Relaxed surfaces of CdP2 (I4122)

Miller indices refer to the conventional cell with roughly a = 7.5 Å, c = 4.5 Å. A slab's termination, or an adsorbate's site, needn't be the most stable one. Unless it was free, the lattice is the bulk crystal's, which may come from another functional.

A (211) slab (10 Cd and 20 P atoms), relaxed in r2SCAN with the first 9 atoms held:
30
Lattice="5.9205 0 0 -2.5439 8.2912 0 0 0 26.64" pbc="T T F"
P -0.18 4.654 11.092
Cd 2.112 3.367 11.225
P 2.709 6.449 12.673
P -0.604 4.176 13.204
Cd 5.073 1.556 13.281
P 3.133 4.415 13.414
P -1.876 7.767 13.834
Cd 0.416 6.48 13.967
P 3.557 1.271 15.415
P 0.058 0.404 6.983
P -1.961 6.629 7.188
P -0.069 6.41 7.997
Cd 0.296 3.899 8.114
P 1.46 1.617 8.151
Cd 3.799 0.321 8.394
P 4.356 3.391 9.9
P 1.038 1.143 10.291
P 4.786 1.346 10.608
Cd -1.406 6.889 10.717
P 3.617 7.293 15.941
Cd 3.294 4.653 16.134
P 1.434 7.52 16.143
P 4.887 2.57 16.592
Cd 1.313 1.343 16.806
P 1.928 4.387 18.338
P 4.421 2.102 18.718
Cd 2.417 7.871 18.755
P 2.249 2.29 19.021
Cd -0.545 4.7 18.956
P 3.158 5.651 19.694

A (110) slab (12 Cd and 24 P atoms), relaxed in r2SCAN:
36
Lattice="4.4812 0 0 0 10.9603 0 0 0 30.8205" pbc="T T F"
Cd 2.241 0 7.648
P 2.86 4.575 8.913
P 1.621 6.385 8.913
P 4.039 1.014 9.056
P 0.443 9.946 9.056
Cd 1.213 2.957 9.977
Cd 3.268 8.004 9.977
P 2.774 0.974 10.878
P 3.88 4.547 10.882
P 0.601 6.413 10.882
P 1.707 9.987 10.878
Cd 0 0 12.657
Cd 2.241 5.48 12.685
P 1.685 0.954 14.428
P 2.796 10.006 14.428
P 0.563 4.533 14.492
P 3.918 6.427 14.492
Cd 3.364 2.74 15.41
Cd 1.117 8.22 15.41
P 0.563 0.947 16.329
P 3.918 10.013 16.329
P 1.685 4.526 16.392
P 2.796 6.435 16.392
Cd 2.241 0 18.136
Cd 0 5.48 18.164
P 3.88 0.933 19.939
P 2.774 4.506 19.943
P 1.707 6.454 19.943
P 0.601 10.028 19.939
Cd 1.213 2.524 20.843
Cd 3.268 8.437 20.843
P 4.039 4.466 21.764
P 0.443 6.494 21.764
P 2.86 0.905 21.908
P 1.621 10.055 21.908
Cd 2.241 5.48 23.172

A (321) slab (12 Cd and 24 P atoms), relaxed in r2SCAN with the first 14 atoms held:
36
Lattice="5.9205 0 0 1.6807 11.7288 0 0 0 25.8053" pbc="T T F"
Cd 2.529 9.895 10.863
P 2.709 6.449 11.066
P 4.044 8.002 11.887
P 5.316 4.363 12.113
P 3.133 4.644 12.262
Cd 6.337 6.781 12.317
Cd 5.073 1.834 12.801
P 6.934 10.116 13.004
P 2.348 11.669 13.825
P 3.62 8.03 14.052
P 1.437 8.311 14.2
Cd 4.641 10.449 14.255
Cd 3.377 5.501 14.739
P 3.557 2.055 14.942
P 1.664 10.787 7.237
P 1.345 0.636 7.893
P 2.146 8.828 7.913
Cd 5.285 11.216 8.324
P 4.125 8.842 8.581
P 4.334 2.766 9.05
Cd 4.616 6.443 9.174
P 5.689 4.26 9.914
P 0.978 0.645 10.078
Cd 2.099 3.089 10.232
P 4.719 0.999 10.32
P 4.846 3.627 15.863
P 1.968 11.723 16.003
P 4.016 0.192 16.101
Cd 1.287 2.537 16.243
Cd 2.361 9.226 16.56
P 1.891 5.913 16.939
Cd 5.371 6.545 17.381
P 4.319 3.934 18.036
P 3.106 7.395 18.089
Cd 4.109 1.49 18.226
P 2.126 4.082 18.184

A (411) slab (12 Cd and 24 P atoms), relaxed in r2SCAN with the first 15 atoms held:
36
Lattice="8.6727 0 0 -0.0104 8.9524 0 0 0 24.5847" pbc="T T F"
P 1.035 1.398 10.461
P 3.297 4.755 10.657
Cd 1.726 7.833 10.776
Cd 0.863 3.916 11.209
P 4.165 3.032 11.726
P 3.629 6.48 11.992
P 6.234 3.637 12.195
P 8.496 6.995 12.39
Cd 6.936 1.12 12.509
Cd 6.063 6.156 12.942
P 0.692 5.271 13.46
P 0.156 8.719 13.725
P 2.761 5.876 13.928
P 5.033 0.281 14.123
Cd 3.463 3.359 14.242
P 1.455 8.877 7.148
Cd 0.133 3.172 7.768
Cd 7.549 8.433 7.872
P 2.561 7.332 8.268
P 1.962 1.668 8.424
P 4.695 8.144 8.47
P 6.631 2.625 8.921
Cd 5.359 6.044 9.585
Cd 4.336 1.387 9.705
P 7.58 0.931 10.024
P 7.087 4.309 10.266
Cd 2.611 8.41 14.666
P 5.835 7.456 15.194
P 5.287 1.979 15.501
P 7.888 8.063 15.65
Cd 0.001 5.535 16.009
P 2.043 2.5 16.259
Cd 7.641 1.674 16.451
P 2.322 0.476 16.991
P 3.925 1.922 17.326
P 0.455 3.466 17.414

A (310) slab (40 Cd and 80 P atoms), relaxed in r2SCAN with the first 44 atoms held:
120
Lattice="8.9625 0 0 4.4812 24.5081 0 0 0 26.733" pbc="T T F"
P 1.68 4.852 11.341
P 6.162 4.852 11.341
P 3.921 17.106 11.341
P 8.402 17.106 11.341
Cd 5.602 8.578 12.141
Cd 10.083 8.578 12.141
P 2.801 10.604 12.092
P 7.282 10.604 12.092
Cd 7.842 20.832 12.141
Cd 12.323 20.832 12.141
P 5.041 22.858 12.092
P 9.523 22.858 12.092
P 2.801 6.552 12.191
P 7.282 6.552 12.191
P 5.041 18.806 12.191
P 9.523 18.806 12.191
P 3.921 0.05 12.942
P 8.402 0.05 12.942
P 6.162 12.304 12.942
P 10.643 12.304 12.942
Cd 4.481 4.902 13.367
Cd 8.962 4.902 13.367
Cd 6.722 17.156 13.367
Cd 11.203 17.156 13.367
P 3.921 9.754 13.791
P 8.402 9.754 13.791
P 6.162 22.008 13.791
P 10.643 22.008 13.791
P 2.801 3.251 14.542
P 7.282 3.251 14.542
P 5.041 15.505 14.542
P 9.523 15.505 14.542
Cd 1.12 1.225 14.592
Cd 5.602 1.225 14.592
P 5.041 11.454 14.641
P 9.523 11.454 14.641
Cd 3.361 13.479 14.592
Cd 7.842 13.479 14.592
P 7.282 23.708 14.641
P 11.763 23.708 14.641
P 1.68 4.951 15.392
P 6.162 4.951 15.392
P 3.921 17.205 15.392
P 8.402 17.205 15.392
P 5.887 20.755 6.698
P 2.774 0.691 7.199
P 7.25 0.489 7.254
Cd 5.752 23.117 7.473
P 6.086 2.263 7.891
P 1.561 2.365 7.944
Cd 7.943 20.111 7.91
P 4.353 14.341 8.052
P 8.845 14.35 8.064
Cd 10.279 23.034 8.174
Cd 4.251 19.768 8.263
P 10.373 20.508 8.483
Cd 2.225 7.044 8.636
Cd 6.668 7.163 8.669
P 5.718 12.718 8.729
P 10.216 12.707 8.69
P 12.889 24.342 9.011
P 8.282 24.439 8.976
Cd 7.688 3.426 9.53
Cd 3.234 3.46 9.549
Cd 5.62 16.068 9.547
P 2.844 13.913 9.606
P 7.331 13.914 9.615
Cd 10.078 16.073 9.554
P 7.269 18.03 9.648
P 11.84 17.968 9.625
P 5.039 1.616 9.734
P 4.933 5.582 9.668
P 9.395 5.567 9.673
P 0.545 1.611 9.766
P 3.963 7.384 10.501
P 8.452 7.378 10.504
P 6.113 19.684 10.514
P 10.777 19.665 10.489
Cd 8.934 12.267 10.941
Cd 2.204 0.023 10.95
Cd 6.711 0.076 10.97
Cd 4.441 12.282 10.962
Cd 2.229 9.727 15.763
Cd 6.686 9.779 15.782
Cd 4.44 22.028 15.767
Cd 8.935 22.048 15.794
P 3.969 2.424 16.227
P 8.445 2.419 16.232
P 6.112 14.63 16.221
P 10.777 14.646 16.244
P 5.028 8.19 16.967
P 9.519 8.188 17.002
P 4.912 4.236 17.059
P 9.416 4.22 17.065
P 7.27 16.282 17.086
P 11.84 16.343 17.108
P 7.333 20.396 17.116
P 11.808 20.4 17.13
Cd 7.717 6.342 17.184
Cd 3.205 6.377 17.205
Cd 5.619 18.243 17.187
Cd 10.078 18.235 17.18
P 3.928 9.966 17.724
P 8.281 9.873 17.759
P 5.714 21.588 17.998
P 10.218 21.604 18.045
Cd 2.188 2.64 18.07
Cd 6.707 2.765 18.094
P 10.374 13.799 18.248
Cd 4.249 14.539 18.47
Cd 10.281 11.272 18.563
P 4.351 19.968 18.686
P 8.847 19.958 18.666
P 6.043 7.437 18.789
P 1.604 7.539 18.843
Cd 7.944 14.2 18.822
Cd 5.753 11.195 19.257
P 7.255 9.112 19.537
P 2.771 9.311 19.481
P 5.889 13.555 20.034

A (310) slab (40 Cd and 80 P atoms), relaxed in r2SCAN with the first 44 atoms held:
120
Lattice="8.9625 0 0 4.4812 24.5081 0 0 0 26.733" pbc="T T F"
P 1.68 4.852 11.341
P 6.162 4.852 11.341
P 3.921 17.106 11.341
P 8.402 17.106 11.341
Cd 5.602 8.578 12.141
Cd 10.083 8.578 12.141
P 2.801 10.604 12.092
P 7.282 10.604 12.092
Cd 7.842 20.832 12.141
Cd 12.323 20.832 12.141
P 5.041 22.858 12.092
P 9.523 22.858 12.092
P 2.801 6.552 12.191
P 7.282 6.552 12.191
P 5.041 18.806 12.191
P 9.523 18.806 12.191
P 3.921 0.05 12.942
P 8.402 0.05 12.942
P 6.162 12.304 12.942
P 10.643 12.304 12.942
Cd 4.481 4.902 13.367
Cd 8.962 4.902 13.367
Cd 6.722 17.156 13.367
Cd 11.203 17.156 13.367
P 3.921 9.754 13.791
P 8.402 9.754 13.791
P 6.162 22.008 13.791
P 10.643 22.008 13.791
P 2.801 3.251 14.542
P 7.282 3.251 14.542
P 5.041 15.505 14.542
P 9.523 15.505 14.542
Cd 1.12 1.225 14.592
Cd 5.602 1.225 14.592
P 5.041 11.454 14.641
P 9.523 11.454 14.641
Cd 3.361 13.479 14.592
Cd 7.842 13.479 14.592
P 7.282 23.708 14.641
P 11.763 23.708 14.641
P 1.68 4.951 15.392
P 6.162 4.951 15.392
P 3.921 17.205 15.392
P 8.402 17.205 15.392
P 5.898 20.755 6.679
P 2.772 0.684 7.204
P 7.234 0.488 7.251
Cd 5.747 23.099 7.488
P 6.083 2.269 7.894
P 1.573 2.375 7.94
P 4.361 14.383 7.917
Cd 7.944 20.101 7.911
Cd 10.281 23.027 8.186
P 8.89 14.275 8.338
Cd 4.261 19.778 8.255
P 10.376 20.511 8.483
Cd 2.229 7.051 8.624
P 10.234 12.522 8.567
Cd 6.663 7.184 8.651
P 5.684 12.883 8.871
P 8.284 24.441 8.982
P 12.891 24.352 8.999
P 2.829 13.842 9.404
Cd 7.69 3.443 9.525
Cd 3.237 3.48 9.548
Cd 5.598 16.062 9.527
P 7.267 18.029 9.638
P 11.852 17.973 9.623
P 5.032 1.623 9.735
P 4.94 5.59 9.667
P 9.4 5.575 9.671
Cd 10.153 16.059 9.66
P 0.546 1.62 9.757
P 7.314 13.993 9.888
P 3.958 7.389 10.5
P 8.444 7.383 10.503
P 6.115 19.681 10.507
P 10.779 19.665 10.49
Cd 8.994 12.181 10.868
Cd 2.196 0.026 10.956
Cd 6.711 0.086 10.977
Cd 4.397 12.295 10.998
Cd 4.397 22.014 15.734
Cd 2.23 9.718 15.757
Cd 6.679 9.778 15.778
Cd 8.994 22.129 15.865
P 3.963 2.42 16.23
P 8.439 2.414 16.233
P 6.116 14.632 16.226
P 10.778 14.645 16.242
P 7.314 20.317 16.845
P 5.028 8.184 16.976
P 9.514 8.18 16.998
P 4.918 4.228 17.062
P 9.422 4.213 17.067
P 7.267 16.284 17.096
P 11.85 16.338 17.11
Cd 10.152 18.252 17.074
Cd 7.72 6.324 17.184
Cd 3.209 6.361 17.207
Cd 5.597 18.249 17.207
P 11.791 20.47 17.33
P 3.93 9.96 17.734
P 8.286 9.872 17.751
P 5.682 21.425 17.862
Cd 2.177 2.61 18.079
Cd 6.716 2.763 18.112
P 10.376 13.801 18.249
P 10.234 21.791 18.166
P 8.89 20.038 18.394
Cd 10.283 11.285 18.547
Cd 4.26 14.533 18.478
P 6.055 7.428 18.793
P 1.603 7.535 18.838
Cd 7.945 14.211 18.821
P 4.358 19.926 18.818
Cd 5.749 11.213 19.244
P 7.255 9.12 19.529
P 2.754 9.315 19.482
P 5.899 13.557 20.054
